Relaxed structures: In on Cd2SeTe(110)

The contact is strained to fit the semiconductor's face, in one or more orientations, and the learned potential PET-MAD chose the terminations. DFT then relaxed each cell, with the semiconductor's middle held.

A periodic cell with two interfaces (Cd22In32Se13Te14), relaxed in r2SCAN:
81
Lattice="4.5008 6.3242 0 -4.5008 6.3242 0 2.2128 -1.7591 44.1969" pbc="T T T"
Cd 0 6.213 0
Te -2.25 7.905 0
Te 2.25 7.905 0
Cd 0 12.537 0
Cd -2.25 3.273 2.25
Cd 2.25 3.273 2.25
Se 0 4.744 2.25
Se 0 11.068 2.25
Cd 0 6.213 4.5
Cd 4.501 6.213 4.5
Te -2.25 7.905 4.5
Te 2.25 7.905 4.5
Cd 2.242 3.277 6.741
Se -0.001 4.747 6.725
Cd 2.256 9.601 6.742
Se -0.001 11.056 6.717
Cd 4.499 6.245 8.906
Cd -0.002 6.259 8.925
Te -2.258 7.938 8.998
Te 2.254 7.937 8.999
Se -0.002 11.036 11.117
Se -0.003 4.803 11.166
Cd 2.194 3.244 11.306
Cd 2.302 9.569 11.308
In 4.499 6.268 13.27
Te 2.191 1.66 13.611
In -0.006 6.122 13.572
Te 2.303 7.98 13.61
Se 0.008 10.656 15.034
In -0.006 5.475 16.359
In -0.046 2.383 16.455
In 2.649 4.17 17.033
In 1.814 10.539 17.086
In -2.023 7.43 17.753
In 1.949 7.445 17.77
In 4.456 6.166 19.139
In -0.047 9.376 19.458
In -0.045 2.998 19.704
In -0.045 6.067 19.764
In 2.153 1.302 21.069
In 2.258 7.631 21.07
In -2.468 4.515 21.37
In 2.382 4.508 21.357
In -0.042 7.94 23.113
In -0.048 1.693 23.233
In -0.04 4.888 23.419
In 4.457 5.024 23.59
In 2.232 3.172 24.74
In 2.183 9.506 24.747
In -2.231 6.456 25.448
In 2.146 6.458 25.435
In 4.452 4.332 26.653
In -0.043 4.425 26.695
In 4.456 7.061 27.837
In 2.194 2.733 27.947
In 2.221 9.054 27.944
In -0.044 7.107 27.955
In 2.219 4.147 30.494
In 2.2 10.473 30.491
Te 4.46 6.047 30.691
Te -0.04 6.015 30.756
Cd -0.039 1.483 32.913
Se 2.215 2.962 32.985
Cd -0.038 7.806 32.95
Se 2.208 9.287 32.984
Cd -2.291 4.442 35.228
Cd 2.216 4.442 35.229
Te -0.037 6.128 35.21
Te 4.463 6.137 35.188
Cd -0.037 1.501 37.44
Cd -0.037 7.831 37.448
Se 2.213 2.971 37.465
Se 2.213 9.295 37.464
Cd -2.288 4.454 39.697
Cd 2.213 4.454 39.697
Te -0.038 6.146 39.697
Te 4.463 6.146 39.697
Cd -0.038 1.514 41.947
Se 2.213 2.984 41.947
Cd -0.038 7.838 41.947
Se 2.213 9.309 41.947

A periodic cell with two interfaces (Cd42In72Se25Te25), relaxed in r2SCAN:
164
Lattice="0 6.3242 0 -18.003 0 0 -0.5802 -1.7639 44.1423" pbc="T T T"
Te -15.753 1.581 0
Te -11.252 1.581 0
Te -6.751 1.581 0
Te -2.25 1.581 0
Cd -13.502 6.213 0
Cd -9.002 6.213 0
Cd -4.501 6.213 0
Cd 0 6.213 0
Cd -15.753 3.273 2.25
Cd -11.252 3.273 2.25
Cd -6.751 3.273 2.25
Cd -2.25 3.273 2.25
Se -18.003 4.744 2.25
Se -13.502 4.744 2.25
Se -9.002 4.744 2.25
Se -4.501 4.744 2.25
Cd -18.003 -0.111 4.5
Cd -13.502 -0.111 4.5
Cd -9.002 -0.111 4.5
Cd -4.501 -0.111 4.5
Te -15.753 1.581 4.5
Te -11.252 1.581 4.5
Te -6.751 1.581 4.5
Te -2.25 1.581 4.5
Cd -15.764 3.288 6.735
Se -18.025 4.715 6.708
Se -13.502 4.712 6.693
Se -8.977 4.727 6.724
Se -4.519 4.742 6.746
Cd -6.745 3.23 6.797
Cd -11.228 3.271 6.758
Cd -2.284 3.269 6.755
Cd -18.031 -0.177 8.948
Cd -13.494 -0.066 8.861
Cd -9.027 -0.123 8.954
Cd -4.484 -0.123 9
Te -15.799 1.568 8.971
Te -11.253 1.589 9.002
Te -2.233 1.584 9.023
Te -6.753 1.585 9.113
Se -13.6 4.695 11.011
Se -4.387 4.595 11.146
Se -9.127 4.676 11.135
Se -17.965 4.694 11.194
In -15.77 3.1 11.396
Cd -11.384 3.109 11.416
In -2.135 2.969 11.591
In -6.814 3.207 11.561
In -14.011 5.541 13.649
In -17.276 -0.284 13.736
In -11.96 1.493 13.664
In -9.605 5.711 13.741
In -4.058 5.548 13.789
In -1.852 1.224 13.903
In -15.121 2.05 13.941
Se -6.78 -0.255 14.189
In -6.815 2.529 14.315
In -9.71 2.974 15.017
In -3.988 2.893 15.196
In -12.913 3.605 15.692
In -16.27 4.101 15.906
In -12.436 0.336 16.524
In -0.903 2.585 16.503
In -15.662 0.841 16.673
In -0.823 -0.53 16.889
In -6.837 -0.304 16.963
In -6.891 3.087 17.378
In -3.821 4.827 17.422
In -9.386 1.264 17.466
In -10.025 4.621 17.481
In -4.336 1.436 17.804
In -14.127 3.334 18.461
In -17.074 4.294 19.055
In -17.431 1.13 19.22
In -14.167 0.006 19.301
In -11.597 1.751 19.413
In -2.024 3.022 19.402
In -2.408 -0.058 19.89
In -8.446 3.102 20.06
In -5.236 3.9 20.104
In -11.502 4.755 20.135
In -8.751 -0.121 20.252
In -5.753 0.676 20.397
In -15.856 2.811 21.525
In -16.035 -0.477 21.735
In -1.065 4.472 22.037
In -13.188 1.352 22.106
In -3.511 2.348 22.218
In -10.223 2.208 22.285
In -0.612 1.254 22.353
In -3.927 -0.696 22.613
In -13.177 4.489 22.614
In -6.695 2.548 22.726
In -6.967 -0.709 22.91
In -10.058 -0.911 23.076
In -17.215 3.526 24.275
In -15.939 0.493 24.532
In -12.51 0.241 24.888
In -8.418 1.384 25.043
In -4.586 2.876 25.021
In -14.242 3.106 25.052
In -11.127 3.113 25.066
In -1.483 1.731 25.309
In -2.849 5.247 25.441
In -7.112 4.485 25.811
In -18.029 -0.901 26.429
In -9.931 -0.731 26.478
Te -5.112 0.587 26.792
In -14.411 -0.763 26.933
In -9.315 2.903 27.754
In -0.667 2.992 27.941
In -11.716 1.115 27.969
In -16.533 1.032 28.103
In -14.147 2.694 28.066
In -3.404 2.195 28.714
In -6.672 2.215 28.796
Cd -5.074 4.18 30.445
In -9.563 4.26 30.372
Te -7.273 -0.183 30.477
Te -2.885 -0.2 30.517
In -14.083 4.231 30.492
In -0.62 4.264 30.521
Te -11.848 -0.213 30.646
Te -16.348 -0.245 30.754
Cd -7.296 1.438 32.797
Cd -2.9 1.421 32.832
Cd -11.793 1.547 32.887
Cd -16.354 1.569 32.945
Se -14.075 3.007 32.943
Se -9.54 2.995 32.865
Se -5.086 2.967 32.904
Se -0.642 2.973 32.939
Te -11.805 -0.171 35.124
Te -7.327 -0.182 35.111
Te -2.852 -0.188 35.141
Cd -9.558 4.434 35.139
Cd -5.092 4.421 35.139
Te -16.347 -0.176 35.157
Cd -14.072 4.497 35.195
Cd -0.606 4.46 35.185
Cd -16.332 1.521 37.405
Cd -11.817 1.508 37.39
Cd -7.331 1.494 37.375
Cd -2.847 1.508 37.388
Se -14.074 2.976 37.4
Se -9.575 2.978 37.395
Se -5.09 2.975 37.402
Se -0.586 2.969 37.409
Te -16.333 -0.183 39.642
Te -11.832 -0.183 39.642
Te -7.331 -0.183 39.642
Te -2.831 -0.183 39.642
Cd -14.082 4.449 39.642
Cd -9.582 4.449 39.642
Cd -5.081 4.449 39.642
Cd -0.58 4.449 39.642
Cd -16.333 1.509 41.892
Cd -11.832 1.509 41.892
Cd -7.331 1.509 41.892
Cd -2.831 1.509 41.892
Se -14.082 2.98 41.892
Se -9.582 2.98 41.892
Se -5.081 2.98 41.892
Se -0.58 2.98 41.892

A periodic cell with two interfaces (Cd28In50Se19Te15), relaxed in r2SCAN:
112
Lattice="0 6.3242 0 -13.5023 0 0 -2.7778 0.566 39.5493" pbc="T T T"
Te -11.252 1.581 0
Te -6.751 1.581 0
Te -2.25 1.581 0
Cd -9.002 6.213 0
Cd -4.501 6.213 0
Cd 0 6.213 0
Cd -11.252 3.273 2.25
Cd -6.751 3.273 2.25
Cd -2.25 3.273 2.25
Se -13.502 4.744 2.25
Se -9.002 4.744 2.25
Se -4.501 4.744 2.25
Te -11.252 1.581 4.5
Te -6.751 1.581 4.5
Te -2.25 1.581 4.5
Cd -13.502 6.213 4.5
Cd -9.002 6.213 4.5
Cd -4.501 6.213 4.5
Se -13.533 4.724 6.72
Se -8.999 4.705 6.68
Se -4.504 4.692 6.697
Cd -6.756 3.213 6.814
Cd -2.256 3.219 6.803
Cd -11.275 3.29 6.754
Cd -8.997 6.272 8.833
Cd -4.506 6.207 8.868
Te -11.304 1.577 8.998
Cd -13.517 6.132 8.987
Te -6.743 1.6 9.12
Te -2.248 1.587 9.113
Se -9.174 4.592 10.885
Se -4.559 4.729 11.131
Se -13.544 4.656 11.231
Cd -6.858 3.291 11.52
In -11.413 2.948 11.58
In -2.478 3.048 11.702
In -4.578 0.757 12.678
In -12.43 0.277 12.92
In -9.548 6.071 13.149
In -7.332 1.601 13.796
In -1.14 1.779 13.987
In -10.142 3.15 14.286
Se -2.834 5.971 14.542
In -7.307 4.646 14.684
In -12.188 5.151 15.597
In -1.379 4.001 15.956
In -12.194 1.919 16.247
In -6.081 1.642 16.456
In -9.081 1.54 16.644
In -5.106 4.73 16.625
In -3.163 1.49 16.656
In -9.4 4.894 16.927
In -11.903 6.15 18.49
In -2.942 4.213 18.576
In -13.327 3.351 18.743
In -7.316 3.361 18.747
In -1.352 0.631 18.894
In -6.186 6.309 19.034
In -10.346 3.07 19.334
In -9.152 6.442 19.702
In -4.033 1.894 20.123
In -12.988 5.354 21.336
In -2.606 5.452 21.283
In -7.016 1.926 21.434
In -14.524 2.431 21.493
In -5.544 4.609 21.514
In -10.637 1.768 22.068
In -9.628 4.891 22.138
In -3.68 2.557 23.081
In -7.178 6.191 23.642
In -13.101 1.048 23.757
In -12.041 4.066 23.919
In -4.143 6.1 23.899
In -8.383 2.99 24.088
In -14.9 5.026 24.136
In -9.937 0.386 24.754
In -5.635 3.68 25.016
In -15.124 2.405 25.485
In -10.607 4.373 26.474
In -6.862 0.699 26.579
In -3.812 0.815 26.631
In -12.045 1.706 26.576
In -8.455 2.927 27.666
In -4.777 3.58 27.9
In -14.14 3.754 27.918
Se -12.268 5.703 28.176
Se -2.807 5.356 28.514
Se -6.993 5.104 28.551
Te -9.485 2.122 30.39
Te -5.04 2.156 30.5
Te -14.035 2.256 30.489
Cd -11.793 0.502 30.6
Cd -2.763 0.53 30.747
Cd -7.278 6.718 30.705
Cd -9.526 3.755 32.717
Cd -5.011 3.817 32.772
Cd -13.99 3.852 32.8
Se -11.74 5.308 32.79
Se -7.281 5.233 32.886
Se -2.761 5.277 32.869
Te -14.03 2.146 35.049
Te -9.529 2.146 35.049
Te -5.028 2.146 35.049
Cd -11.779 6.779 35.049
Cd -7.279 6.779 35.049
Cd -2.778 6.779 35.049
Cd -14.03 3.839 37.299
Cd -9.529 3.839 37.299
Cd -5.028 3.839 37.299
Se -11.779 5.309 37.299
Se -7.279 5.309 37.299
Se -2.778 5.309 37.299

A periodic cell with two interfaces (Cd32In49Se18Te19), relaxed in r2SCAN:
118
Lattice="0 6.3242 0 -13.5023 0 0 2.8764 -4.3602 42.242" pbc="T T T"
Te -11.252 1.581 0
Te -6.751 1.581 0
Te -2.25 1.581 0
Cd -9.002 6.213 0
Cd -4.501 6.213 0
Cd 0 6.213 0
Cd -11.252 3.273 2.25
Cd -6.751 3.273 2.25
Cd -2.25 3.273 2.25
Se -9.002 4.744 2.25
Se -4.501 4.744 2.25
Se 0 4.744 2.25
Cd -9.002 -0.111 4.5
Cd -4.501 -0.111 4.5
Cd 0 -0.111 4.5
Te -11.252 1.581 4.5
Te -6.751 1.581 4.5
Te -2.25 1.581 4.5
Cd -2.262 3.301 6.742
Se -8.996 4.741 6.748
Se -4.54 4.701 6.683
Se 0.024 4.699 6.686
Cd -11.213 3.236 6.789
Cd -6.786 3.2 6.823
Cd 0.004 -0.092 8.841
Cd -4.536 -0.092 8.851
Cd -9.006 -0.096 8.974
Te -2.258 1.586 8.983
Te -11.261 1.624 9.111
Te -6.761 1.603 9.159
Se -4.354 4.586 10.939
Se -9 4.601 11.136
Se -0.062 4.723 11.055
In -2.131 2.977 11.549
In -11.309 3.223 11.62
Cd -6.628 3.236 11.593
In -1.026 0.345 12.915
In -3.942 -0.268 13.246
In -9.152 -0.142 13.397
In -6.519 1.149 13.578
In -11.743 1.268 13.678
In -2.808 3.495 14.425
In -5.956 4.004 14.67
In -11.539 4.471 14.765
In -0.536 1.835 15.72
In -0.764 -1.216 15.903
In -8.63 4.431 15.896
In -4.196 1.459 16.05
In -10.557 1.97 16.343
In -7.345 1.378 16.441
In -4.815 -1.158 17.322
In -12.199 -0.166 17.868
In -2.407 3.339 18.076
In 0.777 3.098 18.161
In -9.169 -0.195 18.305
In -2.034 0.21 18.496
In -5.535 2.539 18.846
In -8.655 2.964 18.811
In -6.623 -0.831 19.801
In -10.957 -2.039 20.362
In 0.399 1.017 20.519
In -0.754 -2.072 20.589
In -4.112 0.573 20.745
In -10.107 1.171 21.119
In -3.829 3.839 21.106
In -7.092 2.818 21.711
In -1.799 1.828 22.327
In -8.077 -0.559 22.506
In 1.011 -1.272 22.966
In -9.857 3.531 23.277
In -5.318 -1.209 23.537
In -2.07 -0.985 23.489
In -4.754 1.82 23.571
In -11.623 1.343 24.005
In -7.689 1.531 24.674
In -0.698 2.452 24.947
In -3.482 3.656 25.583
In -8.26 -1.894 25.822
In 0.459 -1.612 26.365
Te -10.603 -0.025 26.514
In -5.72 -0.441 26.555
Te -1.691 0.284 26.684
In -4.006 -2.402 28.397
In -5.854 1.724 28.624
Te -8.341 3.327 28.664
Cd -10.59 1.644 28.856
Te 0.683 -2.922 28.95
In -1.901 2.079 28.981
Cd -3.927 -1.041 30.793
Cd -8.328 -1.213 30.889
Se -6.199 0.417 31.012
Cd 0.624 -1.054 31.073
Se -10.575 0.27 31.114
Se -1.623 0.404 31.1
Te -3.892 -2.729 33.125
Te -8.371 -2.778 33.238
Te 0.627 -2.8 33.29
Cd -10.605 1.85 33.286
Cd -6.117 1.871 33.275
Cd -1.665 1.893 33.337
Cd -3.89 -1.13 35.449
Cd -8.367 -1.084 35.486
Cd 0.625 -1.072 35.505
Se -10.62 0.373 35.517
Se -6.116 0.379 35.498
Se -1.645 0.362 35.52
Te -8.375 -2.78 37.742
Te -3.875 -2.78 37.742
Te 0.626 -2.78 37.742
Cd -10.626 1.853 37.742
Cd -6.125 1.853 37.742
Cd -1.624 1.853 37.742
Cd -8.375 -1.087 39.992
Cd -3.875 -1.087 39.992
Cd 0.626 -1.087 39.992
Se -10.626 0.383 39.992
Se -6.125 0.383 39.992
Se -1.624 0.383 39.992
